Relaxed structures: Imma Zn2SnO4(001) [spinel (100)] on I-42d CuInSe2(101)

2 cells of Zn2SnO4(001) on 2 of CuInSe2(101), with [100] along [010]; the film is strained by +4.0% and −3.3% in the plane and −0.5% along its normal. The learned potential PET-MAD placed the film on the substrate, for up to three pairs of terminations. DFT then relaxed up to 6 Å on each side of the interface, with the rest of the substrate held and the rest of the film rigid, and the same atoms of each slab alone.

The strained slab of Imma Zn2SnO4(001) [spinel (100)] alone (96 O, 24 Sn and 48 Zn atoms), relaxed in r2SCAN+rVV10:
168
Lattice="5.7861 0 0 0 12.9748 0 0 0 38.4" pbc="T T F"
O 0.48 0.985 7.124
O 0.748 4.239 7.128
O 0.371 7.487 7.163
O 0.52 10.726 7.155
Zn 2.386 5.093 7.264
Zn 4.569 1.72 7.465
Zn 4.531 8.35 7.459
Zn 4.616 11.448 7.509
Zn 1.468 12.336 7.498
O 3.385 0.011 7.642
O 3.375 3.274 7.65
O 3.56 6.513 7.649
Zn 1.356 9.035 7.715
O 3.33 9.832 7.654
Zn 1.385 2.51 7.809
Zn 5.516 5.712 7.756
O 1.957 8.399 9.647
Sn 3.321 0.249 9.741
O 4.704 1.823 9.661
O 2.042 1.931 9.685
Sn 3.486 3.519 9.714
O 2.074 5.097 9.674
O 4.801 5.168 9.667
Sn 3.306 6.749 9.716
O 4.614 8.368 9.693
O 1.95 11.649 9.661
O 4.659 11.587 9.689
Sn 3.295 10.003 9.756
Zn 0.53 5.122 10.972
Zn 0.429 11.613 10.956
O 3.406 3.414 11.73
O 3.325 6.853 11.735
O 3.337 0.369 11.752
Zn 1.901 1.913 11.812
Zn 4.817 1.861 11.832
Zn 1.873 8.37 11.834
Zn 4.797 8.362 11.812
O 3.313 9.895 11.763
O 0.455 0.361 11.965
O 0.479 3.403 11.965
O 0.456 6.847 11.966
O 0.434 9.89 11.963
Zn 3.348 5.129 12.735
Zn 3.348 11.617 12.735
Sn 0.455 0.264 13.994
O 1.81 1.886 13.984
O 4.887 1.885 13.984
Sn 0.455 3.507 13.993
O 1.81 5.129 14.003
O 4.887 5.129 14.003
Sn 0.455 6.751 13.994
O 1.81 8.373 13.984
O 4.887 8.373 13.984
Sn 0.455 9.995 13.993
O 1.81 11.617 14.003
O 4.887 11.617 14.003
Zn 3.348 1.886 15.252
Zn 3.348 8.374 15.252
O 0.455 0.162 16.023
O 0.456 3.61 16.023
O 0.455 6.649 16.023
O 0.456 10.097 16.023
Zn 1.902 5.129 16.148
Zn 4.795 5.129 16.148
Zn 1.902 11.617 16.148
Zn 4.795 11.616 16.148
O 3.349 0.162 16.273
O 3.348 3.609 16.273
O 3.349 6.65 16.273
O 3.348 10.097 16.273
Zn 0.455 1.886 17.044
Zn 0.455 8.373 17.044
Sn 3.348 0.264 18.302
O 1.994 1.886 18.312
O 4.703 1.886 18.312
Sn 3.349 3.508 18.303
O 1.994 5.129 18.292
O 4.703 5.129 18.292
Sn 3.348 6.751 18.302
O 1.994 8.373 18.312
O 4.703 8.373 18.312
Sn 3.349 9.995 18.303
O 1.994 11.616 18.292
O 4.703 11.617 18.292
Zn 0.455 5.13 19.561
Zn 0.455 11.617 19.561
O 3.349 0.366 20.332
O 3.348 3.405 20.332
O 3.349 6.853 20.332
O 3.348 9.893 20.332
Zn 1.902 1.885 20.456
Zn 4.795 1.886 20.456
Zn 1.902 8.372 20.456
Zn 4.795 8.373 20.456
O 0.455 0.366 20.582
O 0.456 3.406 20.581
O 0.455 6.853 20.582
O 0.456 9.893 20.581
Zn 3.348 5.129 21.352
Zn 3.348 11.617 21.352
Sn 0.455 0.264 22.611
O 1.81 1.886 22.601
O 4.887 1.885 22.601
Sn 0.455 3.507 22.61
O 1.81 5.129 22.62
O 4.887 5.129 22.62
Sn 0.455 6.751 22.611
O 1.81 8.373 22.601
O 4.887 8.373 22.601
Sn 0.455 9.995 22.61
O 1.81 11.617 22.62
O 4.887 11.617 22.62
Zn 3.348 1.886 23.869
Zn 3.348 8.374 23.869
O 0.455 0.162 24.64
O 0.456 3.61 24.64
O 0.455 6.649 24.64
O 0.456 10.097 24.64
Zn 1.902 5.129 24.764
Zn 4.795 5.129 24.765
Zn 1.902 11.617 24.764
Zn 4.795 11.616 24.765
O 3.349 0.162 24.89
O 3.348 3.609 24.89
O 3.349 6.65 24.89
O 3.348 10.097 24.89
Zn 0.455 1.886 25.661
Zn 0.455 8.373 25.661
Sn 3.349 0.264 26.92
O 2 1.885 26.928
O 4.696 1.886 26.928
Sn 3.349 3.506 26.92
O 2.003 5.128 26.876
O 4.693 5.129 26.877
Sn 3.349 6.751 26.92
O 2 8.372 26.928
O 4.696 8.373 26.928
Sn 3.349 9.994 26.92
O 2.003 11.615 26.876
O 4.693 11.616 26.877
Zn 0.455 5.129 28.107
Zn 0.455 11.616 28.107
O 3.344 0.347 28.959
O 3.344 3.421 28.959
O 3.344 6.834 28.959
O 3.344 9.909 28.959
O 0.45 0.362 29.079
Zn 1.918 1.884 29.076
Zn 4.765 1.885 29.085
O 0.45 3.41 29.079
O 0.45 6.849 29.079
Zn 1.918 8.372 29.076
Zn 4.765 8.372 29.085
O 0.45 9.898 29.079
Zn 3.349 5.127 30.043
Zn 3.349 11.614 30.043
Sn 0.454 0.26 31.082
Sn 0.455 3.509 31.082
Sn 0.454 6.748 31.082
Sn 0.455 9.996 31.082
O 1.749 1.884 31.2
O 4.943 1.884 31.203
O 1.749 8.371 31.2
O 4.943 8.372 31.203
O 1.757 5.128 31.266
O 4.935 5.128 31.271
O 1.757 11.616 31.266
O 4.935 11.615 31.271

The interface (20 Cu, 20 In, 96 O, 40 Se, 24 Sn and 48 Zn atoms), relaxed in r2SCAN+rVV10:
248
Lattice="5.7861 0 0 0 12.9748 0 0 0 64.8" pbc="T T F"
Se 1.609 2.059 6.817
Se 4.502 8.546 6.817
Cu 0.001 0.68 7.591
Cu 2.894 7.167 7.591
Cu 0.295 3.376 8.185
Cu 3.188 9.863 8.185
Se 1.304 5.729 8.364
Se 4.197 12.217 8.364
In 2.775 1.387 9.009
In 5.669 7.874 9.009
Se 4.431 3.284 9.823
Se 1.538 9.772 9.823
In 2.871 5.309 10.412
In 5.764 11.796 10.412
Se 1.455 0.802 11.215
Se 4.348 7.289 11.215
Cu 0 2.654 11.707
Cu 2.893 9.141 11.707
Se 1.272 4.598 12.354
Se 4.165 11.085 12.354
Cu 2.893 0.055 13.001
Cu 0 6.542 13.001
Se 4.34 1.922 13.492
Se 1.446 8.409 13.492
In 2.893 3.944 14.296
In 0 10.431 14.296
Se 4.514 5.888 14.944
Se 1.621 12.376 14.944
In 0 1.345 15.591
In 2.893 7.833 15.591
Se 1.446 3.368 16.395
Se 4.34 9.855 16.395
Cu 0 5.234 16.886
Cu 2.893 11.721 16.886
Se 4.165 0.691 17.533
Se 1.272 7.178 17.533
Cu 2.893 2.635 18.18
Cu 0 9.123 18.18
Se 4.34 4.502 18.671
Se 1.446 10.989 18.671
In 0 0.037 19.475
In 2.893 6.524 19.475
Se 1.621 1.981 20.122
Se 4.514 8.469 20.122
In 0 3.926 20.77
In 2.893 10.413 20.77
Se 1.446 5.948 21.573
Se 4.34 12.435 21.573
Cu 2.893 1.327 22.064
Cu 0 7.814 22.064
Se 4.165 3.271 22.712
Se 1.272 9.759 22.712
Cu 2.893 5.216 23.359
Cu 0 11.703 23.359
Se 1.446 0.595 23.85
Se 4.34 7.082 23.85
In 0 2.617 24.654
In 2.893 9.104 24.654
Se 1.621 4.561 25.301
Se 4.514 11.049 25.301
In 2.893 0.018 25.949
In 0 6.506 25.949
Se 1.429 8.517 26.741
Se 4.338 2.038 26.768
Cu 2.842 3.873 27.296
Cu 5.785 10.39 27.278
Se 4.162 5.834 27.857
Se 1.248 12.372 27.873
Cu 5.703 1.297 28.616
Cu 2.745 7.665 28.609
Se 4.068 9.724 28.838
Se 1.51 3.051 29.153
In 0.058 5.118 29.731
In 2.935 11.946 29.828
In 0.33 9.164 30.182
Se 1.591 7.018 30.6
Se 4.65 0.668 30.679
In 3.016 2.61 31.326
Se 4.076 4.958 31.602
Se 1.63 10.719 31.667
O 2.459 2.119 33.221
Zn 5.277 4.8 33.642
Zn 0.449 11.283 33.737
Zn 3.518 0.785 34.126
Zn 0.91 1.353 34.08
O 2.514 6.495 34.066
O 2.617 9.335 34.239
O 2.05 12.492 34.206
O 5.537 3.057 34.333
Zn 3.899 7.936 34.269
Zn 1.228 7.983 34.296
O 5.232 12.915 34.336
O 5.416 6.549 34.431
O 5.558 9.51 34.396
Zn 2.614 10.937 35.236
Zn 2.462 5.233 35.381
O 3.984 1.426 36.297
O 0.948 1.453 36.327
Sn 5.353 3.036 36.332
O 0.937 4.717 36.443
O 4.05 4.718 36.381
Sn 5.432 9.555 36.432
Sn 5.405 12.821 36.413
Sn 5.409 6.365 36.477
O 0.987 7.927 36.495
O 4.072 7.948 36.477
O 0.956 11.188 36.474
O 4.09 11.184 36.479
Zn 2.488 1.44 37.629
Zn 2.529 7.959 37.724
O 5.364 3.149 38.367
O 5.392 12.738 38.437
O 5.38 6.185 38.488
O 5.403 9.662 38.468
Zn 1.031 4.661 38.57
Zn 3.943 4.672 38.563
Zn 1.052 11.195 38.568
Zn 3.965 11.19 38.575
O 2.486 3.165 38.676
O 2.499 6.197 38.682
O 2.51 9.681 38.696
O 2.501 12.716 38.684
Zn 5.39 1.455 39.45
Zn 5.39 7.942 39.45
O 1.142 1.455 40.718
O 3.852 1.455 40.718
Sn 2.497 3.077 40.709
O 1.142 4.698 40.699
O 3.852 4.699 40.699
Sn 2.497 6.32 40.708
O 1.142 7.942 40.718
O 3.852 7.942 40.718
Sn 2.497 9.564 40.709
O 1.142 11.186 40.699
O 3.852 11.186 40.699
Sn 2.497 12.808 40.708
Zn 5.39 4.699 41.967
Zn 5.39 11.187 41.967
O 2.497 2.975 42.738
O 2.498 6.423 42.738
O 2.497 9.462 42.738
O 2.498 12.91 42.738
Zn 1.051 1.454 42.863
Zn 3.944 1.455 42.862
Zn 1.051 7.942 42.863
Zn 3.944 7.942 42.862
O 5.391 2.975 42.988
O 5.39 6.422 42.988
O 5.391 9.463 42.988
O 5.39 12.91 42.988
Zn 2.497 4.699 43.759
Zn 2.497 11.186 43.759
O 0.959 1.455 45.007
O 4.035 1.455 45.007
Sn 5.39 3.077 45.017
O 0.959 4.699 45.027
O 4.035 4.699 45.027
Sn 5.39 6.321 45.018
O 0.959 7.942 45.007
O 4.035 7.942 45.007
Sn 5.39 9.564 45.017
O 0.959 11.186 45.027
O 4.035 11.186 45.027
Sn 5.39 12.808 45.018
Zn 2.497 1.456 46.276
Zn 2.497 7.943 46.276
O 5.391 3.179 47.047
O 5.39 6.218 47.047
O 5.391 9.666 47.047
O 5.39 12.706 47.047
Zn 1.051 4.699 47.171
Zn 3.944 4.698 47.171
Zn 1.051 11.186 47.171
Zn 3.944 11.185 47.171
O 2.497 3.179 47.297
O 2.498 6.219 47.296
O 2.497 9.666 47.297
O 2.498 12.707 47.296
Zn 5.39 1.455 48.067
Zn 5.39 7.942 48.067
O 1.142 1.455 49.335
O 3.852 1.455 49.335
Sn 2.497 3.077 49.326
O 1.142 4.698 49.316
O 3.852 4.699 49.316
Sn 2.497 6.32 49.325
O 1.142 7.942 49.335
O 3.852 7.942 49.335
Sn 2.497 9.564 49.326
O 1.142 11.186 49.316
O 3.852 11.186 49.316
Sn 2.497 12.808 49.325
Zn 5.39 4.699 50.584
Zn 5.39 11.187 50.584
O 2.497 2.975 51.355
O 2.498 6.423 51.355
O 2.497 9.462 51.355
O 2.498 12.91 51.355
Zn 1.051 1.454 51.48
Zn 3.944 1.455 51.479
Zn 1.051 7.942 51.48
Zn 3.944 7.942 51.479
O 5.391 2.975 51.605
O 5.39 6.422 51.605
O 5.391 9.463 51.605
O 5.39 12.91 51.605
Zn 2.497 4.699 52.376
Zn 2.497 11.186 52.376
O 0.948 1.454 53.592
O 4.045 1.453 53.591
Sn 5.391 3.077 53.635
O 0.952 4.699 53.643
O 4.042 4.698 53.643
Sn 5.391 6.319 53.635
O 0.948 7.942 53.592
O 4.045 7.941 53.591
Sn 5.391 9.564 53.635
O 0.952 11.186 53.643
O 4.042 11.185 53.643
Sn 5.391 12.807 53.635
Zn 2.497 1.455 54.822
Zn 2.497 7.942 54.822
O 5.386 3.16 55.673
O 5.386 6.234 55.673
O 5.386 9.647 55.673
O 5.386 12.722 55.673
O 2.492 3.175 55.794
Zn 1.02 4.698 55.8
Zn 3.96 4.697 55.791
O 2.492 6.223 55.794
O 2.492 9.662 55.794
Zn 1.02 11.185 55.8
Zn 3.96 11.185 55.791
O 2.492 12.711 55.794
Zn 5.391 1.453 56.758
Zn 5.391 7.94 56.758
Sn 2.495 3.073 57.797
Sn 2.497 6.322 57.797
Sn 2.495 9.561 57.797
Sn 2.497 12.81 57.797
O 1.199 4.697 57.919
O 3.791 4.697 57.915
O 1.199 11.185 57.919
O 3.791 11.184 57.915
O 1.191 1.453 57.986
O 3.799 1.454 57.981
O 1.191 7.941 57.986
O 3.799 7.942 57.981

The interface (20 Cu, 20 In, 96 O, 40 Se, 24 Sn and 48 Zn atoms), relaxed in r2SCAN+rVV10:
248
Lattice="5.7861 0 0 0 12.9748 0 0 0 64" pbc="T T F"
Se 1.609 2.059 6.507
Se 4.502 8.546 6.507
Cu 0.001 0.68 7.281
Cu 2.894 7.167 7.281
Cu 0.295 3.376 7.875
Cu 3.188 9.863 7.875
Se 1.304 5.729 8.055
Se 4.197 12.217 8.055
In 2.775 1.387 8.699
In 5.669 7.874 8.699
Se 4.431 3.284 9.513
Se 1.538 9.772 9.513
In 2.871 5.309 10.103
In 5.764 11.796 10.103
Se 1.455 0.802 10.905
Se 4.348 7.289 10.905
Cu 0 2.654 11.397
Cu 2.893 9.141 11.397
Se 1.272 4.598 12.044
Se 4.165 11.085 12.044
Cu 2.893 0.055 12.691
Cu 0 6.542 12.691
Se 4.34 1.922 13.182
Se 1.446 8.409 13.182
In 2.893 3.944 13.986
In 0 10.431 13.986
Se 4.514 5.888 14.634
Se 1.621 12.376 14.634
In 0 1.345 15.281
In 2.893 7.833 15.281
Se 1.446 3.368 16.085
Se 4.34 9.855 16.085
Cu 0 5.234 16.576
Cu 2.893 11.721 16.576
Se 4.165 0.691 17.223
Se 1.272 7.178 17.223
Cu 2.893 2.635 17.87
Cu 0 9.123 17.87
Se 4.34 4.502 18.361
Se 1.446 10.989 18.361
In 0 0.037 19.165
In 2.893 6.524 19.165
Se 1.621 1.981 19.812
Se 4.514 8.469 19.812
In 0 3.926 20.46
In 2.893 10.413 20.46
Se 1.446 5.948 21.264
Se 4.34 12.435 21.264
Cu 2.893 1.327 21.755
Cu 0 7.814 21.755
Se 4.165 3.271 22.402
Se 1.272 9.759 22.402
Cu 2.893 5.216 23.049
Cu 0 11.703 23.049
Se 1.446 0.595 23.54
Se 4.34 7.082 23.54
In 0 2.617 24.344
In 2.893 9.104 24.344
Se 1.621 4.561 24.991
Se 4.514 11.049 24.991
In 2.893 0.018 25.639
In 0 6.506 25.639
Se 4.312 2.041 26.434
Se 1.495 8.493 26.465
Cu 0.007 10.332 26.929
Cu 2.886 3.935 26.957
Se 1.261 12.316 27.54
Se 4.2 5.87 27.585
Cu 5.652 1.198 28.247
Cu 2.86 7.783 28.349
Se 1.329 3.086 28.622
Se 4.483 9.543 28.804
In 3.048 11.614 29.305
In 0.215 5.292 29.452
Se 4.517 0.573 30.288
Se 1.684 7.203 30.376
In 2.79 2.449 30.65
Se 3.905 4.767 30.873
In 0.128 9.136 31.062
Se 1.571 11.249 31.356
O 2.518 2.472 32.769
O 4.66 9.082 32.765
Sn 3.776 4.271 33.423
Sn 3.37 10.749 33.412
O 4.874 12.26 33.438
O 2.323 5.813 33.525
Sn 3.706 0.967 33.575
O 4.993 2.59 33.575
O 4.99 5.983 33.555
Sn 3.544 7.441 33.551
O 2.212 9.001 33.584
O 2.293 12.48 33.794
Zn 0.769 5.892 34.737
Zn 0.611 12.369 34.746
O 3.615 10.576 35.447
O 3.618 4.125 35.461
O 3.653 1.159 35.591
Zn 5.163 2.655 35.588
O 3.64 7.618 35.562
Zn 2.103 9.109 35.619
O 0.765 1.135 35.782
Zn 2.283 2.639 35.799
O 0.788 4.15 35.776
O 0.685 7.618 35.786
Zn 4.974 9.132 35.777
O 0.661 10.622 35.772
Zn 3.621 5.849 36.515
Zn 3.584 12.33 36.489
Sn 0.691 1.005 37.799
O 2.063 2.632 37.828
O 5.149 2.644 37.789
Sn 0.709 4.258 37.805
O 2.083 5.873 37.802
O 5.15 5.871 37.803
Sn 0.734 7.492 37.804
O 2.076 9.124 37.784
O 5.159 9.12 37.826
Sn 0.727 10.745 37.802
O 2.069 12.357 37.795
O 5.135 12.353 37.789
Zn 3.612 2.631 39.054
Zn 3.612 9.119 39.054
O 0.718 0.907 39.825
O 0.719 4.355 39.825
O 0.718 7.394 39.825
O 0.719 10.842 39.825
Zn 2.165 5.875 39.95
Zn 2.165 12.362 39.95
Zn 5.058 5.874 39.95
Zn 5.058 12.361 39.95
O 3.612 0.908 40.075
O 3.611 4.355 40.076
O 3.612 7.395 40.075
O 3.611 10.842 40.076
Zn 0.718 2.631 40.846
Zn 0.718 9.118 40.846
Sn 3.612 1.009 42.104
O 2.257 2.631 42.114
O 4.966 2.631 42.114
Sn 3.612 4.253 42.105
O 2.257 5.874 42.094
O 4.966 5.875 42.094
Sn 3.612 7.496 42.104
O 2.257 9.118 42.114
O 4.966 9.118 42.114
Sn 3.612 10.74 42.105
O 2.257 12.362 42.094
O 4.966 12.362 42.094
Zn 0.719 5.875 43.363
Zn 0.719 12.363 43.363
O 3.612 1.111 44.134
O 3.611 4.151 44.134
O 3.612 7.599 44.134
O 3.611 10.638 44.134
Zn 2.165 2.63 44.258
Zn 5.059 2.631 44.258
Zn 2.165 9.118 44.258
Zn 5.059 9.118 44.258
O 0.718 1.111 44.384
O 0.719 4.151 44.383
O 0.718 7.598 44.384
O 0.719 10.639 44.383
Zn 3.611 5.875 45.154
Zn 3.611 12.362 45.154
Sn 0.719 1.009 46.413
O 2.074 2.631 46.403
O 5.15 2.631 46.403
Sn 0.719 4.253 46.412
O 2.073 5.875 46.422
O 5.15 5.875 46.422
Sn 0.719 7.497 46.413
O 2.074 9.118 46.403
O 5.15 9.118 46.403
Sn 0.719 10.74 46.412
O 2.073 12.362 46.422
O 5.15 12.362 46.422
Zn 3.612 2.631 47.671
Zn 3.612 9.119 47.671
O 0.718 0.907 48.442
O 0.719 4.355 48.442
O 0.718 7.394 48.442
O 0.719 10.842 48.442
Zn 2.165 5.875 48.567
Zn 5.058 5.874 48.567
Zn 2.165 12.362 48.567
Zn 5.058 12.361 48.567
O 3.612 0.908 48.692
O 3.611 4.355 48.693
O 3.612 7.395 48.692
O 3.611 10.842 48.693
Zn 0.718 2.631 49.463
Zn 0.718 9.118 49.463
Sn 3.612 1.009 50.721
O 2.257 2.631 50.731
O 4.966 2.631 50.731
Sn 3.612 4.253 50.722
O 2.257 5.874 50.712
O 4.966 5.875 50.711
Sn 3.612 7.496 50.721
O 2.257 9.118 50.731
O 4.966 9.118 50.731
Sn 3.612 10.74 50.722
O 2.257 12.362 50.712
O 4.966 12.362 50.711
Zn 0.719 5.875 51.98
Zn 0.719 12.363 51.98
O 3.612 1.111 52.751
O 3.611 4.151 52.751
O 3.612 7.599 52.751
O 3.611 10.638 52.751
Zn 2.165 2.63 52.875
Zn 5.059 2.631 52.875
Zn 2.165 9.118 52.875
Zn 5.059 9.118 52.875
O 0.718 1.123 52.962
O 0.718 4.142 52.964
O 0.718 7.61 52.962
O 0.718 10.629 52.964
Zn 3.612 5.874 53.743
Zn 3.612 12.361 53.743
Sn 0.719 0.987 54.987
Sn 0.719 4.273 54.987
O 2.057 5.874 54.98
O 5.166 5.873 54.981
Sn 0.719 7.474 54.987
Sn 0.719 10.76 54.987
O 2.057 12.361 54.98
O 5.166 12.36 54.981
O 2.043 2.631 55.054
O 5.18 2.63 55.058
O 2.043 9.118 55.054
O 5.18 9.117 55.058
Zn 3.607 2.631 56.452
Zn 3.607 9.118 56.452
O 0.715 0.83 57.079
O 0.713 4.43 57.078
Zn 2.332 5.874 57.125
Zn 4.881 5.873 57.119
O 0.715 7.317 57.079
O 0.713 10.917 57.078
Zn 2.332 12.361 57.125
Zn 4.881 12.361 57.119
O 3.609 0.878 57.245
O 3.607 4.382 57.247
O 3.609 7.365 57.245
O 3.607 10.869 57.247
Zn 0.704 2.63 57.473
Zn 0.704 9.118 57.473

The strained slab of Imma Zn2SnO4(001) [spinel (100)] alone (96 O, 24 Sn and 48 Zn atoms), relaxed in r2SCAN+rVV10:
168
Lattice="5.7861 0 0 0 12.9748 0 0 0 38.4" pbc="T T F"
O 2.328 2.632 7.248
O 4.918 2.632 7.249
O 2.319 5.875 7.192
O 4.927 5.875 7.193
O 2.328 9.119 7.248
O 4.918 9.119 7.249
O 2.319 12.363 7.192
O 4.928 12.363 7.192
Sn 3.624 1.006 7.373
Sn 3.624 4.258 7.373
Sn 3.623 7.493 7.373
Sn 3.624 10.745 7.373
Zn 0.731 5.875 8.427
Zn 0.731 12.363 8.427
O 3.623 1.102 9.369
Zn 2.15 2.631 9.379
Zn 5.094 2.632 9.382
O 3.623 4.161 9.369
O 3.623 7.59 9.369
Zn 2.15 9.119 9.379
Zn 5.094 9.119 9.382
O 3.623 10.649 9.369
O 0.73 1.092 9.503
O 0.73 4.171 9.502
O 0.73 7.579 9.503
O 0.73 10.659 9.503
Zn 3.624 5.876 10.359
Zn 3.624 12.363 10.359
Sn 0.731 1.011 11.541
O 2.08 2.632 11.524
O 5.169 2.632 11.524
Sn 0.732 4.253 11.541
Sn 0.731 7.498 11.541
O 2.08 9.119 11.524
O 5.169 9.119 11.524
Sn 0.732 10.74 11.541
O 2.075 5.876 11.573
O 5.174 5.875 11.574
O 2.074 12.363 11.573
O 5.174 12.363 11.573
Zn 3.625 2.632 12.795
Zn 3.625 9.12 12.795
O 0.731 0.908 13.566
O 0.732 4.356 13.566
O 0.731 7.395 13.566
O 0.732 10.843 13.566
Zn 2.178 5.875 13.691
Zn 5.071 5.875 13.691
Zn 2.178 12.363 13.691
Zn 5.071 12.362 13.691
O 3.625 0.909 13.816
O 3.624 4.356 13.816
O 3.625 7.396 13.816
O 3.624 10.843 13.816
Zn 0.731 2.632 14.587
Zn 0.731 9.119 14.587
Sn 3.624 1.01 15.845
Sn 3.625 4.254 15.846
O 2.27 5.875 15.835
O 4.979 5.876 15.835
Sn 3.624 7.497 15.845
Sn 3.625 10.741 15.846
O 2.27 12.363 15.835
O 4.979 12.363 15.835
O 2.27 2.632 15.855
O 4.979 2.632 15.855
O 2.27 9.119 15.855
O 4.979 9.119 15.855
Zn 0.732 5.876 17.104
Zn 0.732 12.364 17.104
O 3.625 1.112 17.875
O 3.624 4.152 17.875
O 3.625 7.6 17.875
O 3.624 10.639 17.875
Zn 2.178 2.631 17.999
Zn 5.071 2.632 17.999
Zn 2.178 9.119 17.999
Zn 5.071 9.119 17.999
O 0.731 1.112 18.125
O 0.732 4.152 18.124
O 0.731 7.599 18.125
O 0.732 10.64 18.124
Zn 3.624 5.876 18.895
Zn 3.624 12.363 18.895
O 2.086 2.632 20.144
O 5.163 2.632 20.144
O 2.086 9.119 20.144
O 5.163 9.119 20.144
Sn 0.732 1.01 20.154
Sn 0.732 4.254 20.153
O 2.086 5.875 20.163
O 5.163 5.875 20.163
Sn 0.732 7.498 20.154
Sn 0.732 10.741 20.153
O 2.086 12.363 20.163
O 5.163 12.363 20.163
Zn 3.625 2.632 21.412
Zn 3.625 9.12 21.412
O 0.731 0.908 22.183
O 0.732 4.356 22.183
O 0.731 7.395 22.183
O 0.732 10.843 22.183
Zn 2.178 5.875 22.307
Zn 5.071 5.875 22.308
Zn 2.178 12.363 22.307
Zn 5.071 12.362 22.308
O 3.625 0.909 22.433
O 3.624 4.356 22.433
O 3.625 7.396 22.433
O 3.624 10.843 22.433
Zn 0.731 2.632 23.204
Zn 0.731 9.119 23.204
Sn 3.624 1.01 24.462
O 2.27 2.632 24.472
O 4.979 2.632 24.472
Sn 3.625 4.254 24.463
O 2.27 5.875 24.452
O 4.979 5.876 24.452
Sn 3.624 7.497 24.462
O 2.27 9.119 24.472
O 4.979 9.119 24.472
Sn 3.625 10.741 24.463
O 2.27 12.363 24.452
O 4.979 12.363 24.452
Zn 0.732 5.876 25.721
Zn 0.732 12.364 25.721
O 3.625 1.112 26.492
O 3.624 4.152 26.492
O 3.625 7.6 26.492
O 3.624 10.639 26.492
Zn 2.178 2.631 26.616
Zn 5.071 2.632 26.616
Zn 2.178 9.119 26.616
Zn 5.071 9.119 26.616
O 0.73 1.123 26.703
O 0.731 4.143 26.704
O 0.73 7.611 26.703
O 0.731 10.63 26.704
Zn 3.625 5.875 27.484
Zn 3.625 12.362 27.484
Sn 0.732 0.988 28.728
Sn 0.732 4.274 28.728
O 2.07 5.875 28.721
O 5.179 5.874 28.722
Sn 0.732 7.476 28.728
Sn 0.732 10.761 28.728
O 2.07 12.362 28.721
O 5.179 12.361 28.722
O 2.055 2.631 28.795
O 5.193 2.631 28.799
O 2.055 9.119 28.795
O 5.193 9.118 28.799
Zn 3.62 2.632 30.192
Zn 3.62 9.119 30.192
O 0.728 0.831 30.82
O 0.726 4.431 30.819
O 0.728 7.318 30.82
O 0.726 10.918 30.819
Zn 2.345 5.875 30.866
Zn 4.894 5.874 30.86
Zn 2.345 12.362 30.866
Zn 4.894 12.362 30.86
O 3.622 0.878 30.986
O 3.619 4.383 30.988
O 3.622 7.366 30.986
O 3.619 10.87 30.988
Zn 0.717 2.631 31.214
Zn 0.717 9.119 31.214
